Relaxed surfaces of Sr4Zn2Ge (Pnma)

Miller indices refer to the conventional cell with roughly a = 18.8 Å, b = 4.8 Å, c = 10.3 Å. A slab's termination, or an adsorbate's site, needn't be the most stable one. Unless it was free, the lattice is the bulk crystal's, which may come from another functional.

A (101) slab (4 Ge, 16 Sr and 8 Zn atoms), relaxed in RPBE with the first 11 atoms held:
28
Lattice="4.872 0 0 0 21.749 0 0 0 23.6916" pbc="T T F"
Zn 3.654 15.855 10.199
Sr 1.218 13.137 10.854
Sr 1.218 2.402 11.109
Sr 1.218 8.804 11.235
Sr 3.654 21.054 11.332
Sr 1.218 17.883 11.358
Sr 3.654 5.442 12.214
Sr 3.654 11.275 13.339
Ge 3.654 1.925 13.568
Zn 3.654 18.612 13.607
Sr 3.654 15.241 13.658
Sr 3.654 14.034 7.571
Sr 1.218 10.639 7.724
Sr 3.654 1.003 7.91
Sr 3.654 7.308 8.233
Sr 3.654 18.692 8.172
Zn 1.218 15.92 8.83
Ge 1.218 20.932 9.111
Zn 3.654 4.159 9.304
Zn 1.218 5.416 9.654
Ge 3.654 10.623 9.74
Ge 1.218 12.969 14.074
Zn 1.218 7.086 14.165
Zn 3.654 8.064 14.363
Zn 1.218 17.935 14.445
Sr 1.218 21.466 14.474
Sr 1.218 3.659 14.946
Sr 1.218 10.053 15.924

A (101) slab (4 Ge, 16 Sr and 8 Zn atoms), relaxed in RPBE with the first 17 atoms held:
28
Lattice="4.872 0 0 0 21.749 0 0 0 23.6916" pbc="T T F"
Sr 3.654 14.034 6.321
Sr 1.218 10.639 6.474
Sr 3.654 1.003 6.66
Sr 3.654 18.692 6.922
Sr 3.654 7.308 6.983
Zn 1.218 15.92 7.58
Ge 1.218 20.932 7.861
Zn 3.654 4.159 8.054
Zn 1.218 5.416 8.404
Ge 3.654 10.623 8.49
Zn 3.654 15.855 8.949
Sr 1.218 13.137 9.604
Sr 1.218 2.402 9.859
Sr 1.218 8.804 9.985
Sr 1.218 17.883 10.108
Sr 3.654 21.054 10.082
Sr 3.654 5.442 10.964
Sr 3.654 11.137 11.861
Ge 3.654 1.949 12.252
Zn 3.654 18.641 12.518
Ge 1.218 12.802 12.806
Zn 1.218 7.075 12.905
Sr 3.654 15.009 12.875
Zn 3.654 8.021 13.108
Sr 1.218 21.448 13.22
Zn 1.218 17.899 13.258
Sr 1.218 3.651 13.679
Sr 1.218 10.061 14.602

A (101) slab (4 Ge, 16 Sr and 8 Zn atoms), relaxed in RPBE with the first 16 atoms held:
28
Lattice="4.872 0 0 0 21.749 0 0 0 23.6916" pbc="T T F"
Sr 1.218 10.053 6.517
Sr 1.218 3.659 7.496
Zn 1.218 17.935 7.997
Sr 1.218 21.466 7.968
Zn 3.654 8.064 8.079
Zn 1.218 7.086 8.277
Ge 1.218 12.969 8.368
Sr 3.654 15.241 8.784
Zn 3.654 18.612 8.834
Ge 3.654 1.925 8.874
Sr 3.654 11.275 9.103
Sr 3.654 5.442 10.228
Sr 1.218 17.883 11.083
Sr 3.654 21.054 11.109
Sr 1.218 8.804 11.206
Sr 1.218 2.402 11.332
Sr 1.218 13.075 11.701
Zn 3.654 15.922 12.409
Ge 3.654 10.601 12.732
Zn 1.218 5.418 12.788
Zn 3.654 4.172 13.135
Ge 1.218 20.972 13.333
Zn 1.218 15.938 13.674
Sr 3.654 7.305 14.217
Sr 3.654 18.749 14.301
Sr 3.654 1.044 14.53
Sr 1.218 10.618 14.77
Sr 3.654 14.073 14.998

A (100) slab (4 Ge, 16 Sr and 8 Zn atoms), relaxed in RPBE with the first 17 atoms held:
28
Lattice="4.872 0 0 0 10.4209 0 0 0 32.8545" pbc="T T F"
Sr 3.654 6.353 11.029
Sr 3.654 10.275 11.686
Sr 1.218 3.324 12.189
Sr 1.218 7.85 13.825
Zn 3.654 5.527 14.263
Zn 1.218 0.582 14.385
Zn 3.654 9.839 15.049
Zn 1.218 4.894 15.172
Sr 3.654 2.571 15.61
Sr 3.654 7.097 17.245
Sr 1.218 0.145 17.748
Sr 1.218 4.068 18.405
Ge 3.654 2.074 19.345
Ge 1.218 7.285 19.634
Sr 3.654 9.278 20.574
Sr 3.654 5.356 21.231
Sr 1.218 1.887 21.734
Sr 3.654 8.351 7.779
Sr 1.218 4.894 8.245
Sr 1.218 1.109 8.778
Ge 3.654 3.135 9.758
Ge 1.218 8.386 10.041
Sr 1.218 7.895 23.699
Zn 3.654 10.321 23.791
Zn 1.218 4.627 23.91
Zn 3.654 5.703 24.401
Zn 1.218 0.536 24.701
Sr 3.654 2.713 25.389

A (100) slab with N added as an adsorbate (8 Ge, 1 N, 32 Sr and 16 Zn atoms), relaxed in RPBE with the first 44 atoms held:
57
Lattice="9.7441 0 0 0 10.4209 0 0 0 32.8545" pbc="T T F"
Sr 3.654 2.713 6.216
Sr 8.526 2.713 6.216
Zn 1.218 0.536 6.904
Zn 6.09 0.536 6.904
Zn 3.654 5.703 7.203
Zn 8.526 5.703 7.203
Zn 1.218 4.627 7.695
Zn 6.09 4.627 7.695
Zn 3.654 10.321 7.813
Zn 8.526 10.321 7.813
Sr 1.218 7.895 7.905
Sr 6.09 7.895 7.905
Sr 1.218 1.887 9.87
Sr 6.09 1.887 9.87
Sr 3.654 5.356 10.374
Sr 8.526 5.356 10.374
Sr 3.654 9.278 11.031
Sr 8.526 9.278 11.031
Ge 1.218 7.285 11.971
Ge 6.09 7.285 11.971
Ge 3.654 2.074 12.259
Ge 8.526 2.074 12.259
Sr 1.218 4.068 13.199
Sr 6.09 4.068 13.199
Sr 1.218 0.145 13.856
Sr 6.09 0.145 13.856
Sr 3.654 7.097 14.36
Sr 8.526 7.097 14.36
Sr 3.654 2.571 15.995
Sr 8.526 2.571 15.995
Zn 1.218 4.894 16.433
Zn 6.09 4.894 16.433
Zn 3.654 9.839 16.555
Zn 8.526 9.839 16.555
Zn 1.218 0.582 17.22
Zn 6.09 0.582 17.22
Zn 3.654 5.527 17.342
Zn 8.526 5.527 17.342
Sr 1.218 7.85 17.78
Sr 6.09 7.85 17.78
Sr 1.218 3.324 19.415
Sr 6.09 3.324 19.415
Sr 3.654 10.275 19.919
Sr 8.526 10.275 19.919
Sr 8.526 6.288 20.662
Sr 3.654 6.363 20.897
Ge 1.129 8.495 21.506
Ge 6.179 8.495 21.506
Ge 3.654 2.795 21.639
Ge 8.526 3.131 21.722
Sr 1.142 1.147 22.75
Sr 6.166 1.147 22.75
N 3.654 6.093 23.39
Sr 1.651 4.919 23.487
Sr 5.657 4.919 23.487
Sr 8.526 8.397 23.734
Sr 3.654 8.342 23.792

A (100) slab with N added as an adsorbate (8 Ge, 1 N, 32 Sr and 16 Zn atoms), relaxed in RPBE with the first 44 atoms held:
57
Lattice="9.7441 0 0 0 10.4209 0 0 0 32.8545" pbc="T T F"
Sr 3.654 8.351 6.529
Sr 8.526 8.351 6.529
Sr 1.218 4.894 6.995
Sr 6.09 4.894 6.995
Sr 1.218 1.109 7.528
Sr 6.09 1.109 7.528
Ge 3.654 3.135 8.508
Ge 8.526 3.135 8.508
Ge 1.218 8.386 8.791
Ge 6.09 8.386 8.791
Sr 3.654 6.353 9.779
Sr 8.526 6.353 9.779
Sr 3.654 10.275 10.436
Sr 8.526 10.275 10.436
Sr 1.218 3.324 10.939
Sr 6.09 3.324 10.939
Sr 1.218 7.85 12.575
Sr 6.09 7.85 12.575
Zn 3.654 5.527 13.013
Zn 8.526 5.527 13.013
Zn 1.218 0.582 13.135
Zn 6.09 0.582 13.135
Zn 3.654 9.839 13.799
Zn 8.526 9.839 13.799
Zn 1.218 4.894 13.922
Zn 6.09 4.894 13.922
Sr 3.654 2.571 14.36
Sr 8.526 2.571 14.36
Sr 3.654 7.097 15.995
Sr 8.526 7.097 15.995
Sr 1.218 0.145 16.498
Sr 6.09 0.145 16.498
Sr 1.218 4.068 17.155
Sr 6.09 4.068 17.155
Ge 3.654 2.074 18.095
Ge 8.526 2.074 18.095
Ge 1.218 7.285 18.384
Ge 6.09 7.285 18.384
Sr 3.654 9.278 19.324
Sr 8.526 9.278 19.324
Sr 3.654 5.356 19.981
Sr 8.526 5.356 19.981
Sr 1.218 1.887 20.484
Sr 6.09 1.887 20.484
N 8.526 8 22.052
Sr 1.249 7.953 22.178
Sr 6.059 7.953 22.178
Zn 3.654 10.414 22.487
Zn 1.25 4.681 22.583
Zn 6.058 4.681 22.583
Zn 8.526 9.986 22.634
Zn 8.526 6.144 23.017
Zn 3.654 5.798 23.14
Zn 1.225 0.606 23.432
Zn 6.083 0.606 23.432
Sr 8.526 2.874 23.826
Sr 3.654 2.803 24.115

A (100) slab (8 Ge, 32 Sr and 16 Zn atoms), relaxed in RPBE with the first 44 atoms held:
56
Lattice="9.7441 0 0 0 10.4209 0 0 0 32.8545" pbc="T T F"
Sr 3.654 2.713 6.216
Sr 8.526 2.713 6.216
Zn 1.218 0.536 6.904
Zn 6.09 0.536 6.904
Zn 3.654 5.703 7.203
Zn 8.526 5.703 7.203
Zn 1.218 4.627 7.695
Zn 6.09 4.627 7.695
Zn 3.654 10.321 7.813
Zn 8.526 10.321 7.813
Sr 1.218 7.895 7.905
Sr 6.09 7.895 7.905
Sr 1.218 1.887 9.87
Sr 6.09 1.887 9.87
Sr 3.654 5.356 10.374
Sr 8.526 5.356 10.374
Sr 3.654 9.278 11.031
Sr 8.526 9.278 11.031
Ge 1.218 7.285 11.971
Ge 6.09 7.285 11.971
Ge 3.654 2.074 12.259
Ge 8.526 2.074 12.259
Sr 1.218 4.068 13.199
Sr 6.09 4.068 13.199
Sr 1.218 0.145 13.856
Sr 6.09 0.145 13.856
Sr 3.654 7.097 14.36
Sr 8.526 7.097 14.36
Sr 3.654 2.571 15.995
Sr 8.526 2.571 15.995
Zn 1.218 4.894 16.433
Zn 6.09 4.894 16.433
Zn 3.654 9.839 16.555
Zn 8.526 9.839 16.555
Zn 1.218 0.582 17.22
Zn 6.09 0.582 17.22
Zn 3.654 5.527 17.342
Zn 8.526 5.527 17.342
Sr 1.218 7.85 17.78
Sr 6.09 7.85 17.78
Sr 1.218 3.324 19.415
Sr 6.09 3.324 19.415
Sr 3.654 10.275 19.919
Sr 8.526 10.275 19.919
Sr 3.654 6.358 20.596
Sr 8.526 6.353 20.586
Ge 1.216 8.386 21.567
Ge 6.092 8.386 21.567
Ge 8.526 3.126 21.828
Ge 3.654 3.133 21.855
Sr 1.214 1.106 22.822
Sr 6.094 1.106 22.822
Sr 1.207 4.89 23.359
Sr 6.101 4.89 23.359
Sr 3.654 8.342 23.842
Sr 8.526 8.363 23.834
